Relaxed structures from a DFT study of Ga on Si's site at the Frank partial of interstitial type in Si (Fd-3m)

They can include metastable forms and reference structures, such as a clean host or a free molecule. Learned potentials proposed many of the starting structures, and made any amorphous part.

The defect in the dipole's cell (GaSi623), relaxed in r2SCAN:
624
Lattice="20.0514 -20.3168 -0.0005 20.2121 20.3168 -0.0013 0 0 15.3992" pbc="T T T"
Si 25.359 -12.39 0.021
Si 18.646 -9.76 0.018
Si 14.117 -9.162 0.003
Si 20.894 -9.012 0.039
Si 14.134 -6.772 0.042
Si 25.57 6.776 0.041
Si 18.798 9.02 0.039
Si 25.58 9.17 0.002
Si 21.047 9.769 0.017
Si 14.334 12.403 0.021
Si 25.372 -10.046 0.059
Si 27.658 -9.517 0.103
Si 27.653 -7.133 0.119
Si 20.918 -6.662 0.079
Si 29.92 -6.552 0.131
Si 23.195 -5.976 0.101
Si 16.368 -5.898 0.067
Si 23.238 -3.604 0.14
Si 16.382 -3.518 0.118
Si 11.798 -2.815 0.12
Si 18.66 -2.737 0.129
Si 21.042 2.751 0.128
Ga 27.898 2.804 0.118
Si 23.323 3.525 0.116
Si 16.451 3.604 0.14
Si 23.333 5.906 0.066
Si 16.495 5.981 0.1
Si 9.775 6.562 0.132
Si 18.774 6.668 0.079
Si 12.041 7.143 0.119
Si 12.036 9.527 0.103
Si 14.321 10.058 0.059
Si 29.933 -4.155 0.178
Si 25.518 -2.893 0.168
Si 18.712 -0.365 0.192
Si 20.988 0.378 0.192
Si 14.164 2.895 0.167
Si 9.757 4.164 0.177
Si 25.529 -0.482 0.285
Si 14.174 0.473 0.279
Si 11.914 -0.296 0.424
Si 27.782 0.279 0.438
Si 8.3 -1.342 1.471
Si 31.372 1.368 1.469
Si 6.013 -1.137 1.596
Si 33.659 1.156 1.601
Si 35.837 -1.942 1.737
Si 33.728 -1.108 1.652
Si 5.955 1.125 1.658
Si 3.845 1.957 1.739
Si 37.811 1.98 1.732
Si 22.086 18.349 1.73
Si 19.938 19.16 1.748
Si 19.746 -19.145 1.75
Si 17.563 -15.994 1.835
Si 6.384 -4.771 1.839
Si 8.502 -3.639 1.838
Si 31.197 3.672 1.821
Si 33.317 4.783 1.845
Si 22.13 16.008 1.834
Si 24.118 -16.059 1.869
Si 19.757 -15.203 1.854
Si 13.084 -13.206 1.866
Si 26.442 -13.249 1.945
Si 19.753 -12.872 1.897
Si 15.264 -12.231 1.887
Si 21.988 -12.144 1.92
Si 15.273 -9.874 1.925
Si 10.805 -9.579 1.889
Si 17.5 -9.017 1.947
Si 10.855 -7.199 1.887
Si 33.327 -4.726 1.898
Si 35.624 -4.244 1.869
Si 6.363 4.741 1.899
Si 28.835 7.202 1.878
Si 22.195 9.028 1.945
Si 28.885 9.583 1.889
Si 24.423 9.885 1.923
Si 17.704 12.155 1.919
Si 24.429 12.243 1.885
Si 19.939 12.883 1.896
Si 26.612 13.22 1.864
Si 13.251 13.263 1.946
Si 19.935 15.215 1.852
Si 28.739 -10.437 2.031
Si 22.008 -9.809 1.961
Si 24.284 -9.183 1.987
Si 30.998 -7.49 2.041
Si 24.305 -6.82 2.022
Si 17.517 -6.656 1.988
Si 26.585 -6.201 2.048
Si 12.976 -6.034 1.97
Si 19.779 -5.881 2.008
Si 12.966 -3.597 2.035
Si 19.812 -3.517 2.05
Si 15.226 -2.737 2.05
Si 19.884 3.527 2.048
Si 19.917 5.892 2.007
Si 26.712 6.034 1.981
Si 13.107 6.209 2.047
Si 22.18 6.665 1.986
Si 15.388 6.828 2.022
Si 8.695 7.499 2.042
Si 15.409 9.192 1.986
Si 17.685 9.819 1.961
Si 10.956 10.446 2.031
Si 26.62 -3.795 2.082
Si 28.902 -3.16 2.147
Si 22.099 -2.787 2.067
Si 22.129 -0.409 2.125
Si 17.57 0.422 2.124
Si 17.595 2.799 2.067
Si 24.467 2.755 2.064
Si 10.791 3.157 2.136
Si 26.713 3.606 2.051
Si 13.07 3.801 2.083
Si 15.304 -0.341 2.176
Si 24.394 0.354 2.172
Si 28.805 -0.736 2.419
Si 10.877 0.718 2.423
Si 8.827 -0.072 3.334
Si 30.85 0.086 3.327
Si 5.035 -1.927 3.543
Si 34.649 1.941 3.544
Si 32.528 -1.577 3.573
Si 2.88 -1.158 3.646
Si 36.804 1.173 3.647
Si 7.155 1.595 3.577
Si 20.759 -18.341 3.679
Si 36.84 -1.141 3.66
Si 2.845 1.156 3.664
Si 18.926 18.354 3.677
Si 20.833 -15.999 3.774
Si 23.05 -15.261 3.797
Si 16.474 -15.228 3.769
Si 16.432 -12.906 3.808
Si 23.078 -12.947 3.842
Si 18.644 -12.098 3.826
Si 11.954 -10.235 3.815
Si 9.706 -6.544 3.802
Si 5.181 -4.217 3.754
Si 9.727 -4.152 3.787
Si 32.247 -3.866 3.819
Si 7.444 3.881 3.82
Si 29.961 4.163 3.772
Si 34.52 4.233 3.757
Si 29.984 6.555 3.796
Si 32.12 7.716 3.792
Si 27.738 10.246 3.814
Si 21.05 12.11 3.825
Si 27.784 12.611 3.794
Si 23.263 12.92 3.806
Si 16.614 12.96 3.841
Si 23.224 15.241 3.764
Si 16.642 15.274 3.796
Si 18.859 16.012 3.773
Si 25.359 -12.391 3.871
Si 25.372 -10.047 3.909
Si 18.648 -9.758 3.868
Si 14.114 -9.167 3.852
Si 20.896 -9.009 3.889
Si 14.132 -6.775 3.892
Si 20.921 -6.658 3.929
Si 16.366 -5.9 3.917
Si 23.328 5.91 3.917
Si 16.494 5.981 3.95
Si 18.774 6.669 3.928
Si 25.56 6.795 3.891
Si 18.798 9.02 3.889
Si 25.575 9.184 3.857
Si 21.047 9.769 3.866
Si 14.322 10.058 3.909
Si 14.334 12.403 3.871
Si 27.658 -9.517 3.953
Si 27.653 -7.134 3.969
Si 29.921 -6.558 3.985
Si 23.2 -5.969 3.95
Si 29.935 -4.164 4.032
Si 23.244 -3.593 3.99
Si 16.38 -3.519 3.968
Si 25.53 -2.883 4.017
Si 11.798 -2.815 3.969
Si 18.658 -2.739 3.978
Si 18.709 -0.366 4.042
Si 20.984 0.377 4.041
Si 21.027 2.75 3.984
Si 27.877 2.836 3.973
Si 14.164 2.895 4.017
Si 23.301 3.527 3.969
Si 16.45 3.604 3.989
Si 9.758 4.164 4.026
Si 9.775 6.562 3.982
Si 12.041 7.143 3.969
Si 12.036 9.527 3.953
Si 25.52 -0.461 4.126
Si 14.174 0.473 4.128
Si 11.914 -0.296 4.274
Si 27.782 0.309 4.267
Si 8.3 -1.341 5.321
Si 31.381 1.352 5.318
Si 6.013 -1.136 5.446
Si 33.669 1.152 5.447
Si 33.731 -1.111 5.501
Si 5.955 1.126 5.508
Si 19.746 -19.145 5.6
Si 35.84 -1.943 5.587
Si 3.845 1.957 5.589
Si 37.812 1.981 5.581
Si 22.086 18.35 5.58
Si 19.938 19.16 5.597
Si 24.12 -16.059 5.719
Si 17.567 -15.994 5.687
Si 19.76 -15.202 5.705
Si 13.08 -13.208 5.715
Si 19.755 -12.871 5.747
Si 15.263 -12.233 5.736
Si 10.806 -9.578 5.739
Si 10.855 -7.198 5.737
Si 6.384 -4.769 5.689
Si 33.328 -4.727 5.747
Si 35.625 -4.245 5.718
Si 8.502 -3.638 5.688
Si 31.184 3.652 5.678
Si 6.364 4.741 5.748
Si 33.306 4.781 5.685
Si 28.837 7.208 5.732
Si 28.885 9.589 5.738
Si 24.427 12.249 5.737
Si 19.939 12.884 5.745
Si 26.612 13.222 5.714
Si 19.935 15.215 5.702
Si 22.129 16.009 5.683
Si 26.442 -13.25 5.795
Si 21.989 -12.142 5.77
Si 15.272 -9.875 5.774
Si 22.01 -9.807 5.811
Si 24.285 -9.18 5.836
Si 17.5 -9.018 5.796
Si 17.517 -6.656 5.838
Si 12.975 -6.034 5.82
Si 26.715 6.045 5.818
Si 22.176 6.668 5.836
Si 22.192 9.03 5.796
Si 15.409 9.192 5.836
Si 17.684 9.819 5.81
Si 24.419 9.893 5.775
Si 17.704 12.155 5.768
Si 13.252 13.262 5.796
Si 28.739 -10.437 5.881
Si 31 -7.492 5.893
Si 24.307 -6.816 5.872
Si 26.588 -6.197 5.897
Si 19.78 -5.881 5.857
Si 26.623 -3.789 5.933
Si 12.966 -3.597 5.885
Si 19.812 -3.517 5.899
Si 22.101 -2.786 5.918
Si 15.226 -2.737 5.9
Si 24.467 2.75 5.898
Si 17.589 2.799 5.919
Si 19.875 3.529 5.901
Si 26.731 3.605 5.89
Si 13.069 3.801 5.932
Si 19.914 5.893 5.858
Si 13.107 6.208 5.897
Si 15.387 6.828 5.871
Si 8.695 7.499 5.892
Si 10.956 10.445 5.883
Si 28.902 -3.144 5.987
Si 22.126 -0.409 5.974
Si 15.302 -0.341 6.026
Si 17.568 0.421 5.974
Si 24.393 0.353 6.025
Si 10.791 3.156 5.986
Si 28.809 -0.704 6.27
Si 10.877 0.718 6.273
Si 8.827 -0.071 7.184
Si 30.858 0.087 7.185
Si 5.035 -1.926 7.393
Si 32.532 -1.579 7.423
Si 7.155 1.595 7.427
Si 34.649 1.939 7.395
Si 20.76 -18.341 7.529
Si 2.88 -1.158 7.496
Si 36.84 -1.141 7.511
Si 2.846 1.156 7.514
Si 36.804 1.173 7.496
Si 18.926 18.354 7.528
Si 20.837 -15.999 7.623
Si 23.053 -15.26 7.647
Si 16.467 -15.229 7.614
Si 5.181 -4.216 7.604
Si 9.727 -4.152 7.637
Si 29.966 4.163 7.632
Si 34.51 4.231 7.601
Si 29.984 6.556 7.649
Si 32.12 7.716 7.643
Si 27.783 12.612 7.644
Si 23.223 15.245 7.615
Si 16.642 15.274 7.646
Si 18.86 16.012 7.623
Si 16.43 -12.907 7.657
Si 23.08 -12.946 7.691
Si 25.36 -12.389 7.721
Si 18.643 -12.099 7.675
Si 11.953 -10.235 7.666
Si 18.648 -9.758 7.718
Si 14.114 -9.167 7.702
Si 20.897 -9.008 7.739
Si 14.133 -6.775 7.742
Si 9.706 -6.543 7.652
Si 32.248 -3.867 7.669
Si 7.444 3.881 7.67
Si 25.562 6.787 7.74
Si 18.796 9.021 7.739
Si 25.576 9.18 7.701
Si 21.044 9.771 7.717
Si 27.738 10.247 7.664
Si 21.049 12.112 7.675
Si 14.334 12.402 7.721
Si 23.26 12.925 7.656
Si 16.615 12.959 7.691
Si 25.373 -10.045 7.759
Si 27.659 -9.516 7.802
Si 27.654 -7.132 7.819
Si 20.922 -6.657 7.779
Si 29.92 -6.55 7.831
Si 23.201 -5.968 7.8
Si 16.367 -5.899 7.767
Si 23.244 -3.592 7.84
Si 16.381 -3.519 7.817
Si 11.798 -2.815 7.819
Si 18.659 -2.738 7.828
Si 21.033 2.75 7.827
Si 27.891 2.829 7.819
Si 23.313 3.529 7.817
Si 16.445 3.604 7.84
Si 23.327 5.911 7.766
Si 16.493 5.981 7.8
Si 9.775 6.562 7.832
Si 18.772 6.67 7.779
Si 12.041 7.142 7.819
Si 12.037 9.524 7.803
Si 14.322 10.058 7.759
Si 29.934 -4.15 7.878
Si 25.531 -2.882 7.868
Si 18.709 -0.365 7.891
Si 20.985 0.378 7.891
Si 14.161 2.895 7.867
Si 9.757 4.164 7.877
Si 25.518 -0.46 7.98
Si 14.173 0.473 7.979
Si 11.913 -0.296 8.124
Si 27.78 0.309 8.127
Si 8.3 -1.341 9.171
Si 31.384 1.356 9.175
Si 6.013 -1.136 9.296
Si 33.672 1.153 9.301
Si 35.84 -1.944 9.437
Si 33.73 -1.111 9.355
Si 5.955 1.126 9.358
Si 3.845 1.957 9.439
Si 37.811 1.98 9.431
Si 22.086 18.35 9.431
Si 19.938 19.16 9.448
Si 19.746 -19.145 9.45
Si 17.568 -15.994 9.531
Si 6.383 -4.769 9.538
Si 8.502 -3.638 9.538
Si 31.187 3.655 9.539
Si 33.309 4.782 9.536
Si 22.129 16.01 9.534
Si 24.12 -16.059 9.57
Si 19.761 -15.202 9.551
Si 13.081 -13.208 9.566
Si 26.442 -13.249 9.645
Si 19.755 -12.871 9.596
Si 15.264 -12.232 9.586
Si 21.99 -12.142 9.619
Si 15.272 -9.875 9.624
Si 10.806 -9.578 9.589
Si 17.5 -9.018 9.646
Si 10.855 -7.198 9.587
Si 33.328 -4.727 9.598
Si 35.625 -4.245 9.568
Si 6.364 4.741 9.599
Si 28.837 7.208 9.586
Si 22.192 9.03 9.644
Si 28.884 9.589 9.589
Si 24.419 9.893 9.62
Si 17.704 12.155 9.619
Si 24.427 12.249 9.583
Si 19.939 12.884 9.596
Si 26.611 13.222 9.563
Si 13.252 13.262 9.645
Si 19.935 15.215 9.553
Si 28.739 -10.437 9.731
Si 22.01 -9.807 9.661
Si 24.286 -9.179 9.686
Si 30.999 -7.491 9.739
Si 24.307 -6.816 9.722
Si 17.518 -6.656 9.688
Si 26.588 -6.196 9.747
Si 12.976 -6.034 9.669
Si 19.78 -5.88 9.707
Si 12.966 -3.597 9.734
Si 19.813 -3.517 9.749
Si 15.226 -2.737 9.749
Si 24.466 2.751 9.75
Si 19.875 3.528 9.746
Si 26.73 3.607 9.727
Si 19.914 5.893 9.706
Si 26.714 6.047 9.67
Si 13.107 6.208 9.748
Si 22.176 6.668 9.687
Si 15.387 6.828 9.722
Si 8.695 7.499 9.741
Si 15.408 9.192 9.686
Si 17.684 9.82 9.661
Si 10.956 10.446 9.73
Si 26.624 -3.788 9.784
Si 28.903 -3.142 9.838
Si 22.101 -2.786 9.769
Si 22.125 -0.409 9.825
Si 17.569 0.421 9.824
Si 17.589 2.798 9.765
Si 10.79 3.156 9.836
Si 13.069 3.801 9.783
Si 15.303 -0.341 9.876
Si 24.391 0.353 9.879
Si 28.808 -0.703 10.132
Si 10.877 0.718 10.123
Si 8.827 -0.072 11.034
Si 30.857 0.094 11.043
Si 5.035 -1.927 11.243
Si 34.65 1.941 11.248
Si 32.528 -1.577 11.275
Si 2.88 -1.158 11.346
Si 36.804 1.173 11.347
Si 7.155 1.595 11.277
Si 20.759 -18.341 11.379
Si 36.84 -1.142 11.361
Si 2.845 1.156 11.364
Si 34.524 4.234 11.446
Si 18.926 18.354 11.378
Si 20.833 -15.999 11.473
Si 23.05 -15.261 11.497
Si 16.477 -15.227 11.46
Si 16.433 -12.905 11.506
Si 23.079 -12.947 11.541
Si 18.645 -12.097 11.524
Si 11.954 -10.235 11.516
Si 9.706 -6.543 11.501
Si 5.181 -4.217 11.454
Si 9.727 -4.152 11.486
Si 32.248 -3.866 11.519
Si 7.444 3.881 11.52
Si 29.966 4.163 11.491
Si 29.985 6.555 11.503
Si 32.12 7.717 11.494
Si 25.574 9.184 11.546
Si 27.738 10.248 11.514
Si 21.05 12.111 11.525
Si 27.783 12.613 11.493
Si 23.263 12.92 11.507
Si 16.614 12.96 11.541
Si 23.224 15.242 11.465
Si 16.642 15.274 11.497
Si 18.859 16.012 11.473
Si 25.359 -12.39 11.57
Si 25.372 -10.046 11.608
Si 18.649 -9.757 11.567
Si 14.114 -9.167 11.552
Si 20.897 -9.008 11.588
Si 14.133 -6.774 11.591
Si 20.922 -6.657 11.629
Si 16.366 -5.899 11.616
Si 23.327 5.91 11.615
Si 16.494 5.981 11.65
Si 18.774 6.669 11.629
Si 25.56 6.796 11.59
Si 18.798 9.02 11.589
Si 21.046 9.77 11.567
Si 14.321 10.058 11.609
Si 14.334 12.403 11.571
Si 27.658 -9.517 11.652
Si 27.653 -7.134 11.669
Si 29.92 -6.556 11.678
Si 23.201 -5.968 11.65
Si 29.935 -4.16 11.725
Si 23.245 -3.592 11.691
Si 16.381 -3.519 11.667
Si 25.531 -2.882 11.719
Si 11.798 -2.814 11.669
Si 18.659 -2.738 11.678
Si 18.71 -0.366 11.741
Si 20.986 0.377 11.743
Si 21.027 2.751 11.672
Si 27.878 2.839 11.664
Si 14.164 2.895 11.717
Si 23.301 3.527 11.665
Si 16.45 3.604 11.69
Si 9.757 4.164 11.727
Si 9.775 6.562 11.681
Si 12.041 7.143 11.669
Si 12.036 9.527 11.652
Si 25.519 -0.46 11.833
Si 14.174 0.473 11.828
Si 11.914 -0.296 11.974
Si 27.777 0.312 11.986
Si 8.3 -1.342 13.021
Si 31.379 1.368 13.032
Si 6.013 -1.137 13.146
Si 33.728 -1.109 13.205
Si 5.955 1.125 13.207
Si 33.666 1.155 13.151
Si 19.745 -19.145 13.3
Si 35.838 -1.942 13.287
Si 3.845 1.957 13.288
Si 37.811 1.981 13.282
Si 22.086 18.349 13.28
Si 19.938 19.16 13.298
Si 24.118 -16.059 13.419
Si 17.564 -15.994 13.384
Si 19.758 -15.203 13.403
Si 13.086 -13.204 13.415
Si 19.754 -12.871 13.446
Si 15.266 -12.23 13.435
Si 10.805 -9.578 13.439
Si 10.855 -7.198 13.436
Si 6.384 -4.77 13.389
Si 33.327 -4.726 13.448
Si 35.624 -4.244 13.418
Si 8.502 -3.639 13.388
Si 31.208 3.673 13.392
Si 6.363 4.741 13.448
Si 33.323 4.786 13.374
Si 28.835 7.206 13.438
Si 28.884 9.585 13.437
Si 24.429 12.243 13.436
Si 19.939 12.883 13.446
Si 26.612 13.22 13.414
Si 19.935 15.215 13.402
Si 22.13 16.008 13.384
Si 26.442 -13.249 13.495
Si 21.988 -12.143 13.469
Si 15.274 -9.873 13.474
Si 22.009 -9.808 13.511
Si 24.285 -9.182 13.535
Si 17.501 -9.017 13.495
Si 17.518 -6.655 13.537
Si 12.976 -6.034 13.519
Si 26.712 6.037 13.507
Si 22.18 6.666 13.538
Si 22.195 9.028 13.495
Si 15.409 9.192 13.536
Si 17.685 9.819 13.511
Si 24.423 9.886 13.474
Si 17.704 12.155 13.469
Si 13.251 13.263 13.495
Si 28.739 -10.437 13.58
Si 30.998 -7.489 13.59
Si 24.306 -6.819 13.572
Si 26.586 -6.198 13.597
Si 19.78 -5.881 13.557
Si 26.625 -3.792 13.634
Si 12.966 -3.596 13.584
Si 19.813 -3.517 13.599
Si 22.1 -2.786 13.619
Si 15.226 -2.737 13.599
Si 17.595 2.799 13.617
Si 24.47 2.755 13.584
Si 19.883 3.528 13.599
Si 26.717 3.613 13.566
Si 13.07 3.801 13.633
Si 19.916 5.892 13.557
Si 13.107 6.209 13.597
Si 15.388 6.828 13.571
Si 8.695 7.499 13.591
Si 10.956 10.447 13.58
Si 28.908 -3.151 13.679
Si 22.132 -0.408 13.675
Si 15.304 -0.341 13.726
Si 17.57 0.422 13.674
Si 24.398 0.355 13.735
Si 10.791 3.156 13.686
Si 28.799 -0.727 13.984
Si 10.877 0.718 13.973
Si 8.827 -0.072 14.883
Si 30.843 0.09 14.888
Si 5.035 -1.927 15.093
Si 32.522 -1.573 15.123
Si 7.155 1.595 15.127
Si 34.647 1.941 15.098
Si 20.759 -18.341 15.229
Si 2.88 -1.158 15.195
Si 36.839 -1.141 15.211
Si 2.845 1.156 15.213
Si 36.802 1.174 15.197
Si 18.925 18.354 15.227
Si 20.833 -15.999 15.323
Si 23.05 -15.261 15.347
Si 16.468 -15.229 15.314
Si 5.181 -4.217 15.304
Si 9.727 -4.153 15.336
Si 29.976 4.19 15.322
Si 34.511 4.234 15.302
Si 30.007 6.56 15.347
Si 32.126 7.728 15.342
Si 27.784 12.609 15.344
Si 23.224 15.241 15.314
Si 16.641 15.274 15.346
Si 18.859 16.012 15.323
Si 16.43 -12.907 15.357
Si 23.078 -12.947 15.391
Si 18.642 -12.1 15.375
Si 11.959 -10.229 15.365
Si 9.706 -6.545 15.351
Si 32.247 -3.864 15.369
Si 7.444 3.881 15.37
Si 27.739 10.243 15.364
Si 21.05 12.11 15.374
Si 23.263 12.92 15.356
Si 16.614 12.96 15.391
